Relaxed point defects in Cu2HgSnTe3Se (Cm)

Each is one defect in a periodic cell, named by the atoms that it adds and removes. Nearby atoms may have rearranged, and its site needn't be the most stable one. Unless it was free, the lattice is the bulk crystal's, which may come from another functional.

One Te vacancy (Cu12Hg6Se6Sn6Te17), relaxed in r2SCAN+rVV10:
47
Lattice="-4.2839 -8.6688 6.0427 4.2839 -8.6688 -6.0427 8.6984 -4.3344 6.029" pbc="T T T"
Se 4.17 -8.678 -4.828
Hg 6.317 -8.711 -3.248
Sn 2.246 -8.096 -3.054
Hg 2.217 -5.116 -2.9
Te 6.472 -10.825 -1.394
Te 2.142 -10.534 -1.445
Cu 4.263 -10.928 -0.094
Cu -0.017 -15.261 0.032
Cu 4.287 -15.033 -0.038
Cu 8.605 -10.713 0.011
Cu 4.779 -6.329 0.352
Te 0.055 -12.975 1.218
Se 4.318 -12.956 1.188
Te 8.799 -13.003 1.197
Te 4.391 -8.666 1.2
Te 0.092 -4.314 1.216
Se -0.005 -8.755 1.297
Se 8.739 -8.698 1.308
Se 4.334 -4.246 1.272
Hg 6.517 -13.005 2.8
Sn 6.59 -17.344 2.86
Sn 2.311 -12.982 2.859
Sn -2.051 -8.77 2.935
Sn 6.679 -8.649 2.88
Sn 2.305 -4.335 2.932
Hg 10.818 -17.212 2.982
Hg 2.17 -8.644 2.952
Te -2.137 -11.084 4.547
Te 2.231 -15.178 4.595
Te 6.494 -15.18 4.617
Te 6.526 -10.83 4.63
Te 6.503 -19.436 4.687
Te 2.2 -10.872 4.679
Te -2.159 -6.538 4.654
Te 2.219 -6.463 4.718
Te 6.529 -6.523 4.679
Cu 8.685 -15.066 5.91
Cu -0.027 -10.914 5.948
Cu 8.749 -6.397 5.927
Cu 4.37 -15.346 6.041
Cu 4.368 -10.738 6.023
Cu 4.396 -6.652 6.066
Cu 8.293 -10.96 6.422
Te 4.442 -13.037 7.232
Te 0.069 -8.658 7.196
Se 4.377 -8.697 7.312
Hg 2.23 -12.966 8.991

One Te vacancy (Cu12Hg6Se6Sn6Te17, charge -2), relaxed in r2SCAN+rVV10:
47
Lattice="-4.2839 -8.6688 6.0427 4.2839 -8.6688 -6.0427 8.6984 -4.3344 6.029" pbc="T T T"
Se 4.279 -8.746 -4.99
Sn 2.373 -8.108 -3.173
Te 6.45 -10.8 -1.422
Te 2.074 -10.509 -1.446
Hg 2.18 -5.969 -0.945
Cu 4.292 -14.993 -0.091
Cu 4.23 -10.906 -0.125
Cu 8.584 -10.665 -0.015
Cu 4.587 -6.25 0.206
Te 8.782 -12.989 1.137
Te 4.378 -8.623 1.146
Se 4.303 -12.93 1.184
Se -0.03 -8.738 1.212
Te 0.01 -4.249 1.237
Se 8.778 -8.672 1.307
Se 4.377 -4.164 1.293
Te -0.14 -13.035 1.368
Hg 2.025 -17.345 2.749
Sn 6.606 -17.309 2.824
Sn 2.217 -12.965 2.771
Hg 6.533 -13.006 2.781
Sn 6.699 -8.619 2.777
Sn -2.017 -8.736 2.948
Hg 2.122 -8.655 2.875
Sn 2.29 -4.286 2.878
Hg 10.788 -17.145 3.036
Te -2.066 -11.109 4.357
Te 6.485 -15.172 4.611
Te 2.189 -15.134 4.559
Te 2.235 -10.864 4.635
Te 6.589 -10.784 4.576
Te -2.184 -6.485 4.636
Te 6.55 -6.531 4.626
Te 2.214 -6.449 4.629
Te 6.496 -19.4 4.666
Cu 8.854 -6.438 5.783
Cu -0.036 -10.869 5.882
Cu 4.318 -15.368 6.012
Cu 8.658 -15.198 6.001
Cu 4.421 -10.739 5.975
Cu 4.394 -6.626 6.018
Cu 8.668 -19.556 6.062
Cu 8.497 -10.908 6.27
Te 4.484 -13.027 7.203
Te 0.088 -8.623 7.161
Se 4.388 -8.682 7.265
Hg 2.301 -12.94 8.986

One Te vacancy (Cu12Hg6Se6Sn6Te17, charge -1, atomic moments summing to 0.8 μB), relaxed in r2SCAN+rVV10:
47
Lattice="-4.2839 -8.6688 6.0427 4.2839 -8.6688 -6.0427 8.6984 -4.3344 6.029" pbc="T T T"
Se 4.253 -8.705 -4.951
Sn 2.324 -8.242 -3.131
Te 6.458 -10.789 -1.417
Te 2.096 -10.589 -1.43
Hg 2.176 -6.014 -1.035
Cu 4.288 -14.992 -0.078
Cu 4.253 -10.896 -0.101
Cu 8.594 -10.654 -0.015
Cu 4.57 -6.264 0.18
Te 8.771 -12.977 1.146
Se 4.304 -12.931 1.191
Se -0.014 -8.724 1.229
Te 4.379 -8.617 1.163
Te 0.049 -4.254 1.218
Se 8.789 -8.663 1.312
Se 4.364 -4.183 1.263
Te -0.142 -13.021 1.359
Hg 2.046 -17.336 2.758
Sn 6.605 -17.303 2.828
Sn 2.215 -12.959 2.773
Hg 6.513 -13.014 2.794
Sn 6.713 -8.618 2.782
Sn -2.031 -8.739 2.922
Hg 2.135 -8.651 2.897
Sn 2.308 -4.28 2.886
Hg 10.79 -17.202 2.987
Te -2.076 -11.08 4.404
Te 6.488 -15.169 4.62
Te 2.193 -15.131 4.56
Te 2.237 -10.861 4.638
Te 6.583 -10.78 4.576
Te -2.172 -6.502 4.636
Te 6.548 -6.515 4.625
Te 2.204 -6.434 4.643
Te 6.496 -19.406 4.653
Cu 8.83 -6.406 5.812
Cu -0.018 -10.868 5.894
Cu 8.673 -19.546 6.039
Cu 4.32 -15.361 6.022
Cu 8.664 -15.172 6
Cu 4.42 -10.711 5.977
Cu 4.385 -6.616 5.989
Cu 8.494 -10.907 6.249
Te 4.475 -13.013 7.184
Te 0.089 -8.625 7.158
Se 4.386 -8.657 7.262
Hg 2.289 -12.94 8.964

One Te vacancy (Cu12Hg6Se6Sn6Te17), loosely relaxed in HSE06:
47
Lattice="-4.2839 -8.6688 6.0427 4.2839 -8.6688 -6.0427 8.6984 -4.3344 6.029" pbc="T T T"
Se 4.178 -8.669 -4.782
Hg 6.346 -8.708 -3.246
Sn 2.224 -8.121 -3.095
Hg 2.239 -5.114 -2.938
Te 2.138 -10.507 -1.454
Te 6.461 -10.835 -1.425
Cu 4.262 -10.938 -0.083
Cu -0.006 -15.276 0.016
Cu 4.289 -15.016 -0.031
Cu 8.604 -10.692 0.001
Cu 4.749 -6.316 0.346
Te 0.078 -12.99 1.239
Se 4.304 -12.955 1.248
Te 8.795 -12.991 1.187
Te 4.426 -8.668 1.225
Te 0.108 -4.304 1.246
Se -0.018 -8.742 1.341
Se 4.323 -4.244 1.327
Se 8.707 -8.703 1.361
Hg 6.532 -13.013 2.806
Sn 6.572 -17.341 2.868
Sn 2.293 -12.988 2.872
Sn -2.074 -8.788 2.927
Sn 6.654 -8.652 2.891
Sn 2.298 -4.332 2.939
Hg 10.83 -17.204 2.984
Hg 2.195 -8.654 2.951
Te -2.143 -11.09 4.535
Te 6.508 -19.433 4.649
Te 2.216 -15.162 4.567
Te 6.489 -15.193 4.59
Te 6.532 -10.816 4.591
Te -2.151 -6.558 4.608
Te 6.518 -6.532 4.643
Te 2.209 -10.886 4.657
Te 2.212 -6.453 4.678
Cu 8.682 -15.06 5.932
Cu 8.735 -6.386 5.941
Cu 4.36 -15.364 6.039
Cu -0.023 -10.925 5.952
Cu 4.383 -10.719 6.034
Cu 4.385 -6.664 6.059
Cu 8.31 -10.955 6.405
Te 4.457 -13.038 7.238
Te 0.092 -8.652 7.208
Se 4.36 -8.689 7.364
Hg 2.255 -12.969 8.988

One Te vacancy (Cu12Hg6Se6Sn6Te17, charge -1, atomic moments summing to 0.7 μB), relaxed in HSE06:
47
Lattice="-4.2839 -8.6688 6.0427 4.2839 -8.6688 -6.0427 8.6984 -4.3344 6.029" pbc="T T T"
Se 4.244 -8.698 -4.904
Sn 2.287 -8.336 -3.153
Te 6.458 -10.785 -1.446
Te 2.099 -10.616 -1.442
Hg 2.168 -5.982 -1.175
Cu 4.294 -14.977 -0.06
Cu 4.256 -10.917 -0.097
Cu -0.009 -15.208 0.02
Cu 8.605 -10.625 -0.018
Cu 4.558 -6.272 0.19
Te 8.766 -12.962 1.133
Te 4.393 -8.63 1.186
Te 0.088 -4.245 1.222
Se 4.299 -12.934 1.25
Se -0.026 -8.711 1.278
Se 4.339 -4.191 1.298
Te -0.112 -13.011 1.38
Se 8.767 -8.658 1.36
Hg 2.075 -17.32 2.758
Sn 6.589 -17.3 2.84
Sn 2.209 -12.965 2.787
Hg 6.532 -13.012 2.805
Sn 6.696 -8.617 2.791
Sn -2.048 -8.745 2.922
Hg 2.153 -8.663 2.902
Sn 2.303 -4.273 2.894
Hg 10.804 -17.224 2.976
Te -2.087 -11.055 4.395
Te 2.181 -15.122 4.541
Te 6.513 -19.4 4.622
Te 6.484 -15.172 4.594
Te 2.234 -10.873 4.615
Te 6.586 -10.767 4.551
Te -2.161 -6.523 4.605
Te 6.534 -6.519 4.594
Te 2.201 -6.424 4.61
Cu 8.818 -6.39 5.814
Cu -0.025 -10.873 5.89
Cu 4.316 -15.371 6.022
Cu 8.663 -15.164 6.015
Cu 4.424 -10.7 5.983
Cu 4.376 -6.623 5.993
Cu 8.493 -10.9 6.255
Te 4.488 -13.009 7.195
Te 0.112 -8.621 7.176
Se 4.365 -8.655 7.308
Hg 2.309 -12.939 8.961

One Te vacancy (Cu12Hg6Se6Sn6Te17, charge -2), loosely relaxed in HSE06:
47
Lattice="-4.2839 -8.6688 6.0427 4.2839 -8.6688 -6.0427 8.6984 -4.3344 6.029" pbc="T T T"
Se 4.276 -8.744 -4.959
Sn 2.342 -8.145 -3.19
Te 2.074 -10.507 -1.465
Te 6.445 -10.794 -1.448
Hg 2.183 -5.943 -0.977
Cu 4.296 -14.977 -0.073
Cu 4.223 -10.922 -0.122
Cu -0.015 -15.229 0.026
Cu 8.593 -10.651 -0.02
Cu 4.589 -6.244 0.223
Te 8.775 -12.995 1.118
Se 4.292 -12.929 1.246
Te 4.409 -8.632 1.172
Se -0.046 -8.724 1.267
Se 8.742 -8.672 1.347
Te 0.037 -4.246 1.262
Se 4.362 -4.163 1.344
Te -0.096 -13.033 1.383
Hg 2.041 -17.34 2.742
Sn 6.585 -17.309 2.828
Sn 2.207 -12.98 2.784
Hg 6.556 -13.008 2.781
Sn 6.677 -8.628 2.788
Sn -2.043 -8.741 2.95
Hg 2.143 -8.666 2.873
Sn 2.284 -4.277 2.889
Hg 10.8 -17.14 3.045
Te -2.063 -11.08 4.336
Te 2.182 -15.13 4.535
Te 6.584 -10.776 4.543
Te 6.509 -19.395 4.626
Te 6.484 -15.179 4.575
Te 2.234 -10.882 4.594
Te -2.17 -6.504 4.599
Te 6.543 -6.545 4.594
Te 2.201 -6.442 4.588
Cu 8.852 -6.433 5.787
Cu -0.033 -10.878 5.88
Cu 4.317 -15.376 6.01
Cu 8.661 -15.184 6.013
Cu 4.42 -10.719 5.976
Cu 4.379 -6.645 6.003
Cu 8.487 -10.907 6.272
Te 4.494 -13.017 7.211
Te 0.109 -8.621 7.179
Se 4.367 -8.677 7.315
Hg 2.32 -12.945 8.988

One interstitial H atom (Cu12HHg6Se6Sn6Te18, charge +1), relaxed in r2SCAN+rVV10:
49
Lattice="-4.2839 -8.6688 6.0427 4.2839 -8.6688 -6.0427 8.6984 -4.3344 6.029" pbc="T T T"
Se 4.286 -8.341 -4.56
Te 6.423 -10.881 -1.334
Te 2.115 -10.788 -1.325
Te 2.105 -6.453 -1.333
Cu 4.306 -15.039 -0.018
Cu 4.268 -10.944 0.036
Cu 8.605 -10.721 -0.015
Cu 4.275 -6.38 0.004
H -0.177 -0.959 0.657
Se 4.276 -13.002 1.247
Te 8.675 -12.997 1.179
Te 0.033 -12.947 1.204
Te 4.359 -8.656 1.197
Se 8.603 -8.662 1.231
Se -0.043 -8.647 1.278
Te 0.013 -4.377 1.275
Se 4.305 -4.33 1.252
Sn 6.631 -17.29 2.9
Sn 2.262 -12.967 2.902
Hg 6.42 -12.976 2.893
Sn 6.583 -8.66 2.884
Hg 2.114 -8.641 2.907
Sn 2.293 -4.322 2.901
Sn 10.787 -12.956 2.985
Hg 2.44 -17.334 3.085
Te 6.468 -19.442 4.648
Te 6.438 -6.484 4.629
Te 6.485 -15.154 4.673
Te 2.158 -15.087 4.702
Te -2.04 -10.777 4.66
Te 2.206 -10.829 4.67
Te 6.52 -10.793 4.661
Te -2.154 -6.493 4.699
Te 2.182 -6.457 4.673
Cu 8.695 -6.856 5.616
Cu 8.632 -19.507 5.974
Cu 4.332 -15.277 6.048
Cu 8.639 -15.008 6.034
Cu 4.368 -10.715 6.016
Cu 0.092 -10.951 6.086
Cu 8.651 -10.96 6.053
Cu 4.32 -6.623 6.068
Te 4.432 -12.991 7.219
Te 0.144 -8.651 7.216
Se 4.35 -8.676 7.28
Hg 6.465 -17.308 8.904
Hg 2.207 -12.936 8.913
Sn 6.627 -12.948 8.936
Hg 6.433 -8.628 8.977

One interstitial H atom (Cu12HHg6Se6Sn6Te18, charge -1), loosely relaxed in r2SCAN+rVV10:
49
Lattice="-4.2839 -8.6688 6.0427 4.2839 -8.6688 -6.0427 8.6984 -4.3344 6.029" pbc="T T T"
Se 4.22 -8.659 -4.788
Hg 6.367 -8.653 -3.131
Te 2.144 -10.802 -1.375
Te 6.45 -10.829 -1.336
Te 2.084 -6.563 -1.307
Cu 8.717 -10.802 -0.193
Cu 4.259 -15.047 0.009
Cu 4.286 -10.915 0.042
Cu 4.265 -6.457 0.041
Te 8.71 -12.979 1.138
Te 4.349 -17.334 1.217
Te 0.097 -13.009 1.233
Te 0.025 -4.354 1.199
Se 4.239 -4.358 1.244
Se 4.302 -12.992 1.251
Se -0.066 -8.71 1.27
Te 4.357 -8.684 1.311
Sn 6.865 -8.667 2.74
Hg 6.443 -4.566 2.832
Sn 6.594 -17.321 2.895
Sn 2.305 -13.005 2.923
Sn 10.889 -12.985 2.883
Hg 6.502 -12.747 2.851
Hg 2.109 -8.667 2.916
Sn 2.236 -4.312 2.922
Hg -2.104 -13.006 3.064
Te 6.588 -19.611 4.475
Te 6.576 -15.047 4.5
Te 2.153 -15.153 4.709
Te 2.095 -10.866 4.69
Te -2.216 -10.773 4.731
Te 6.42 -10.708 4.7
Te 6.417 -6.61 4.677
Te -2.17 -6.513 4.662
Te 2.121 -6.462 4.68
Cu 4.412 -15.211 5.873
Cu 8.651 -19.614 6.011
Cu 8.659 -15.074 5.995
Cu 8.574 -11.004 6.042
Cu 4.254 -10.734 6.031
Cu 4.272 -6.623 6.045
Cu 8.565 -6.385 6.03
H 6.326 -17.335 6.145
Cu -0.044 -10.958 6.081
Se 5 -17.339 6.879
Te 4.403 -13.038 7.199
Se 4.302 -8.674 7.266
Sn 6.601 -13.008 8.925
Hg 6.456 -8.642 8.919

One interstitial H atom (Cu12HHg6Se6Sn6Te18, atomic moments summing to 0.7 μB), loosely relaxed in r2SCAN+rVV10:
49
Lattice="-4.2839 -8.6688 6.0427 4.2839 -8.6688 -6.0427 8.6984 -4.3344 6.029" pbc="T T T"
Se 4.505 -9.005 -4.627
Te 6.441 -10.866 -1.359
Te 2.123 -10.8 -1.31
Te 2.122 -6.464 -1.219
Cu 4.41 -15.067 0.021
Cu 4.289 -10.976 0.023
Cu 8.603 -10.746 0.01
Cu 4.308 -6.393 0.062
H -0.037 -16.369 0.654
Te 8.582 -13.043 1.141
Te 4.393 -8.691 1.202
Se 8.618 -8.689 1.239
Te 0.058 -4.354 1.234
Te 0.002 -12.954 1.305
Se 4.313 -13.025 1.253
Se -0.039 -8.677 1.261
Se 4.336 -4.318 1.271
Sn 6.673 -17.311 2.894
Sn 2.298 -13.002 2.893
Hg 6.447 -13.002 2.91
Sn 10.869 -12.937 2.911
Sn -2.043 -8.669 2.919
Hg 2.114 -8.677 2.879
Sn 6.608 -8.673 2.906
Hg 10.698 -8.744 2.949
Sn 2.301 -4.325 2.901
Hg 2.445 -17.285 3.061
Te -2.083 -10.833 4.644
Te 2.226 -6.498 4.628
Te 6.465 -19.478 4.652
Te 6.505 -15.195 4.689
Te 2.17 -15.096 4.726
Te 2.209 -10.859 4.659
Te 6.517 -10.814 4.674
Te -2.016 -6.492 4.652
Te 6.533 -6.524 4.673
Cu 8.731 -19.13 5.65
Cu 8.737 -6.51 5.933
Cu 0.058 -10.969 6.026
Cu 4.359 -10.735 6.024
Cu 4.363 -6.657 6.017
Cu 4.346 -15.307 6.052
Cu 8.657 -15.056 6.052
Cu 8.632 -10.962 6.08
Te 4.452 -13.012 7.229
Te 0.186 -8.689 7.219
Se 4.396 -8.69 7.273
Hg 2.222 -13.018 8.93
Hg 6.521 -8.568 8.943

Sb in place of one Te atom (Cu12Hg6SbSe6Sn6Te17, charge +1), relaxed in r2SCAN+rVV10:
48
Lattice="-4.2839 -8.6688 6.0427 4.2839 -8.6688 -6.0427 8.6984 -4.3344 6.029" pbc="T T T"
Se 3.991 -7.867 -3.957
Sb 2.828 -6.57 -1.751
Te 2.195 -10.973 -1.392
Te 6.443 -10.874 -1.421
Cu 8.593 -10.765 -0.065
Cu 4.257 -15.063 -0.012
Cu 4.332 -10.956 -0.006
Cu -0.09 -15.09 0.149
Cu 4.545 -6.389 0.082
Te 8.555 -13.077 1.06
Te 4.368 -17.328 1.214
Se 4.238 -13.002 1.221
Te 0.041 -12.8 1.218
Te 4.402 -8.693 1.187
Se 8.603 -8.708 1.189
Te 0.09 -4.333 1.211
Se 0.045 -8.678 1.28
Se 4.37 -4.334 1.262
Hg 6.348 -13.064 2.831
Sn 6.612 -17.38 2.911
Sn 2.247 -12.956 2.907
Hg 10.663 -8.765 2.868
Hg 2.202 -8.666 2.927
Sn 6.613 -8.684 2.878
Sn -2.009 -8.647 2.928
Sn 2.336 -4.367 2.888
Hg 2.218 -17.264 3.007
Sn 10.395 -13.124 3.095
Te 6.592 -15.191 4.637
Te 6.562 -10.866 4.595
Te -1.981 -10.844 4.612
Te 6.445 -6.525 4.644
Te 6.518 -19.503 4.71
Te 2.396 -15.055 4.746
Te 2.232 -10.839 4.687
Te 2.132 -6.486 4.668
Te -2.233 -6.574 4.785
Cu 8.742 -6.892 5.477
Cu 8.756 -14.952 5.936
Cu 4.414 -10.773 5.977
Cu 4.292 -6.73 6.022
Cu 4.534 -15.299 6.11
Cu 0.106 -10.942 6.093
Cu 8.378 -10.94 6.316
Te 4.498 -13.011 7.245
Se 4.336 -8.752 7.272
Hg 2.272 -12.967 8.944
Hg 6.469 -8.835 8.909

One Se vacancy (Cu12Hg6Se5Sn6Te18), relaxed in r2SCAN+rVV10:
47
Lattice="-4.2839 -8.6688 6.0427 -8.6984 4.3344 -6.029 25.9645 -8.6688 -0.0274" pbc="T T T"
Te -0.013 -0.044 -4.896
Te 13.052 -4.3 -4.798
Hg 10.759 -4.363 -3.171
Hg -2.231 0.029 -3.152
Sn 2.21 -0.015 -3.189
Sn 6.621 -4.427 -3.085
Sn -6.367 0.092 -3.05
Te 6.437 -6.732 -1.592
Te 19.442 -6.28 -1.576
Te 10.79 -6.542 -1.39
Te 15.126 -6.409 -1.352
Te -10.693 -2.161 -1.431
Te -2.18 -2.176 -1.367
Te 2.299 -2.195 -1.442
Te 6.483 -2.201 -1.366
Te 2.152 -6.569 -1.332
Te -6.481 -2.128 -1.325
Cu 13.056 -10.601 -0.343
Cu 0.094 -2.404 -0.308
Cu 8.525 -10.753 -0.06
Cu 8.531 -6.642 -0.137
Cu 17.372 -6.622 -0.105
Cu 4.398 -6.375 -0.083
Cu -0.028 -6.632 0.019
Cu -4.331 -6.399 -0.011
Cu 12.937 -6.372 -0.011
Cu 17.359 -10.794 0.073
Cu -4.327 -2.237 0.055
Cu 4.383 -2.216 0.092
Hg 13.501 -13.002 0.857
Te 4.398 -8.666 1.178
Se 8.625 -8.671 1.212
Se 17.306 -8.656 1.218
Te 13.071 -8.629 1.237
Se 4.315 -4.346 1.246
Te 17.166 -13.007 1.35
Se 0.001 -8.674 1.281
Te 0.084 -4.377 1.269
Se -4.364 -4.34 1.259
Sn 11.182 -12.986 2.795
Sn 19.508 -13 2.819
Hg 23.725 -12.856 2.881
Hg 10.745 -8.816 2.865
Sn 6.618 -8.673 2.875
Hg 2.2 -8.65 2.943
Te 19.469 -15.135 4.647
Te 6.534 -10.823 4.653
